Relaxed crystal structures

Ti32CuC28 (R32), relaxed in r2SCAN:
{"group": "R32", "cell": {"a": 12.324, "c": 15.11}, "sites": [["Cu", "3a", 0, 0, 0], ["Ti", "6c", 0, 0, 0.2478], ["Ti", "18f", 0.1804, 0.0934, 0.0919], ["Ti", "18f", 0.8376, 0.9098, 0.4142], ["Ti", "18f", 0.8232, 0.6589, 0.4131], ["Ti", "18f", 0.2444, 0.2434, 0.2571], ["Ti", "18f", 0.0046, 0.2522, 0.2497], ["C", "3b", 0, 0, 0.5], ["C", "9d", 0.2489, 0, 0], ["C", "9d", 0.5007, 0, 0], ["C", "9d", 0.7487, 0, 0], ["C", "9e", 0.5026, 0, 0.5], ["C", "9e", 0.2485, 0, 0.5], ["C", "18f", 0.0844, 0.1679, 0.167], ["C", "18f", 0.9176, 0.8328, 0.3354]]}

Ti7C6 (R-3), relaxed in r2SCAN:
{"group": "R-3", "cell": {"a": 8.097, "c": 7.533}, "sites": [["Ti", "3b", 0, 0, 0.5], ["Ti", "18f", 0.0444, 0.7973, 0.1759], ["C", "18f", 0.1412, 0.426, -0.0005]]}

Ti7C6 (R-3), relaxed in PBEsol:
{"group": "R-3", "cell": {"a": 8.032, "c": 7.472}, "sites": [["Ti", "3b", 0, 0, 0.5], ["Ti", "18f", 0.0448, 0.7984, 0.1751], ["C", "18f", 0.1413, 0.4261, -0.0004]]}

Ti9C8 (R-3), relaxed in r2SCAN:
{"group": "R-3", "cell": {"a": 5.312, "c": 22.496}, "sites": [["Ti", "3b", 0, 0, 0.5], ["Ti", "6c", 0, 0, 0.1647], ["Ti", "18f", 0.3526, 0.0004, 0.0579], ["C", "6c", 0, 0, 0.3333], ["C", "18f", 0.6666, -0.0007, 0.1102]]}

Ti7C6 (P-1), relaxed in r2SCAN:
{"group": "P-1", "cell": {"a": 5.315, "b": 5.309, "c": 17.596, "alpha": 87.16, "beta": 87.03, "gamma": 120.04}, "sites": [["Ti", "2i", 0.3262, 0.9749, 0.0753], ["Ti", "2i", 0.975, 0.3268, 0.0727], ["Ti", "2i", 0.624, 0.6247, 0.0727], ["Ti", "2i", 0.9129, 0.9299, 0.2103], ["Ti", "2i", 0.2638, 0.5775, 0.2131], ["Ti", "2i", 0.6152, 0.2805, 0.2131], ["Ti", "2i", 0.5666, 0.8803, 0.3602], ["Ti", "2i", 0.2133, 0.2316, 0.3604], ["Ti", "2i", 0.862, 0.5279, 0.3603], ["Ti", "2i", 0.1676, 0.8342, 0.4974], ["Ti", "1h", 0.5, 0.5, 0.5], ["C", "2i", 0.3333, 0.6665, 0], ["C", "2i", 0.6196, 0.9524, 0.1429], ["C", "2i", 0.9529, 0.6192, 0.143], ["C", "2i", 0.2861, 0.2856, 0.143], ["C", "2i", 0.5722, 0.5713, 0.2857], ["C", "2i", 0.9057, 0.2381, 0.2858], ["C", "2i", 0.8581, 0.8569, 0.4274], ["C", "2i", 0.1919, 0.5249, 0.4274], ["C", "2i", 0.5237, 0.1907, 0.4274]]}

Ti7C6 (R-3m), relaxed in r2SCAN:
{"group": "R-3m", "cell": {"a": 3.072, "c": 51.983}, "sites": [["Ti", "3a", 0, 0, 0], ["Ti", "6c", 0, 0, 0.3807], ["Ti", "6c", 0, 0, 0.2388], ["Ti", "6c", 0, 0, 0.1416], ["C", "6c", 0, 0, 0.3094], ["C", "6c", 0, 0, 0.072], ["C", "6c", 0, 0, 0.4541]]}
